Relaxed structures: I4/mmm Ba2ZrO4(001) on R-3m CuAlO2(01-12)

2 cells of Ba2ZrO4(001) on 2 of CuAlO2(01-12), with [110] along [2-1-10]; the film is strained by −0.6% and −4.1% in the plane and +1.9% along its normal. The learned potential PET-MAD placed the film on the substrate, for up to three pairs of terminations. DFT then relaxed up to 6 Å on each side of the interface, with the rest of the substrate held and the rest of the film rigid, and the same atoms of each slab alone.

The interface (16 Al, 12 Ba, 16 Cu, 56 O and 6 Zr atoms), relaxed in r2SCAN+rVV10:
106
Lattice="5.6686 0 0 0 5.8806 0 0 0 51.2" pbc="T T F"
O 1.416 2.818 6.884
O 4.25 2.818 6.884
Cu 1.417 1.032 7.372
Cu 4.252 1.032 7.372
Al 2.834 3.791 7.449
Al 5.668 3.791 7.449
O 1.416 5.087 7.794
O 4.251 5.087 7.794
O 2.833 3.541 9.282
O 5.668 3.541 9.282
Al 1.416 4.711 9.724
Al 4.25 4.711 9.724
Cu 0.001 1.752 9.754
Cu 2.835 1.752 9.754
O 0 5.853 10.231
O 2.834 5.853 10.231
O 1.417 4.255 11.58
O 4.251 4.255 11.58
Cu 1.417 2.466 12.089
Cu 4.252 2.466 12.089
Al 0 5.406 12.089
Al 2.834 5.406 12.089
O 1.417 0.677 12.608
O 4.252 0.677 12.608
O 0 4.937 13.929
O 2.834 4.937 13.929
Al 1.417 0.208 14.447
Al 4.252 0.208 14.447
Cu 0 3.148 14.447
Cu 2.834 3.148 14.447
O 0 1.36 14.965
O 2.834 1.36 14.965
O 1.417 5.62 16.287
O 4.252 5.62 16.287
Al 0 0.891 16.805
Al 2.834 0.891 16.805
Cu 1.417 3.832 16.805
Cu 4.252 3.832 16.805
O 1.417 2.043 17.323
O 4.252 2.043 17.323
O 0 0.422 18.644
O 2.834 0.422 18.644
Al 1.417 1.574 19.162
Al 4.252 1.574 19.162
Cu 0 4.515 19.162
Cu 2.834 4.515 19.162
O 2.844 2.725 19.668
O 5.659 2.725 19.668
O 4.252 1.102 21.026
O 1.417 1.152 21.025
Cu 1.417 5.246 21.426
Al 2.872 2.288 21.529
Al 5.631 2.287 21.53
Cu 4.252 5.194 21.533
O 1.417 3.46 21.886
O 4.252 3.42 22.025
O 0.043 1.876 23.459
O 2.792 1.878 23.457
Al 1.418 3.239 23.638
Cu 0.106 0.027 23.726
Cu 2.73 0.026 23.713
Al 4.251 2.953 24.234
O 0.03 4.154 24.374
O 2.805 4.157 24.372
O 4.25 2.48 26.07
Ba 4.227 5.621 26.407
O 1.409 0.064 26.543
Ba 1.399 2.664 26.546
O 2.732 4.066 28.427
O 5.551 4.279 28.418
Zr 1.414 5.668 28.505
O 2.97 1.149 28.639
Zr 4.25 2.709 28.592
O 0.115 1.393 28.672
Ba 1.432 2.754 30.596
Ba 4.268 5.651 30.579
O 4.243 2.842 30.655
O 1.417 5.565 30.721
O 1.423 2.732 33.244
O 4.258 5.672 33.244
Ba 4.258 2.737 33.353
Ba 1.424 5.677 33.353
O 0.005 1.265 35.39
O 2.838 1.262 35.389
Zr 1.424 2.734 35.39
O 0.004 4.202 35.389
O 2.839 4.206 35.39
Zr 4.258 5.675 35.39
Ba 4.258 2.737 37.426
Ba 1.424 5.677 37.426
O 1.424 2.734 37.536
O 4.258 5.674 37.536
O 4.256 2.737 40.065
O 1.422 5.677 40.065
Ba 1.423 2.738 40.179
Ba 4.258 5.678 40.179
O 2.835 1.268 42.233
O 5.665 1.258 42.23
Zr 4.256 2.736 42.234
O 0.001 4.208 42.233
O 2.83 4.198 42.23
Zr 1.422 5.676 42.234
Ba 1.428 2.741 44.245
Ba 4.262 5.681 44.245
O 4.255 2.732 44.328
O 1.421 5.673 44.328

The strained slab of I4/mmm Ba2ZrO4(001) alone (12 Ba, 24 O and 6 Zr atoms), relaxed in r2SCAN+rVV10:
42
Lattice="5.6686 0 0 0 5.8806 0 0 0 32" pbc="T T F"
O 4.26 2.725 7.037
O 1.424 5.691 7.037
Ba 1.441 2.773 7.054
Ba 4.266 5.728 7.055
O 5.406 1.018 9.132
O 2.573 1.555 9.122
Zr 4.266 2.759 9.126
O 0.291 3.954 9.116
O 3.124 4.498 9.115
Zr 1.43 5.698 9.125
Ba 1.429 2.759 11.233
Ba 4.26 5.704 11.235
O 4.26 2.756 11.297
O 1.426 5.689 11.297
O 1.425 2.754 13.878
O 4.259 5.694 13.878
Ba 4.26 2.759 13.987
Ba 1.426 5.699 13.987
O 0.006 1.288 16.025
O 2.84 1.284 16.024
Zr 1.425 2.756 16.024
O 0.005 4.224 16.024
O 2.841 4.228 16.025
Zr 4.26 5.697 16.024
Ba 4.26 2.759 18.061
Ba 1.426 5.699 18.061
O 1.425 2.756 18.171
O 4.26 5.696 18.171
O 4.258 2.759 20.699
O 1.423 5.699 20.699
Ba 1.425 2.76 20.814
Ba 4.259 5.7 20.814
O 2.837 1.29 22.868
O 5.666 1.28 22.864
Zr 4.258 2.758 22.869
O 0.002 4.23 22.868
O 2.832 4.221 22.864
Zr 1.424 5.699 22.869
Ba 1.43 2.763 24.879
Ba 4.264 5.703 24.879
O 4.257 2.754 24.963
O 1.423 5.695 24.963
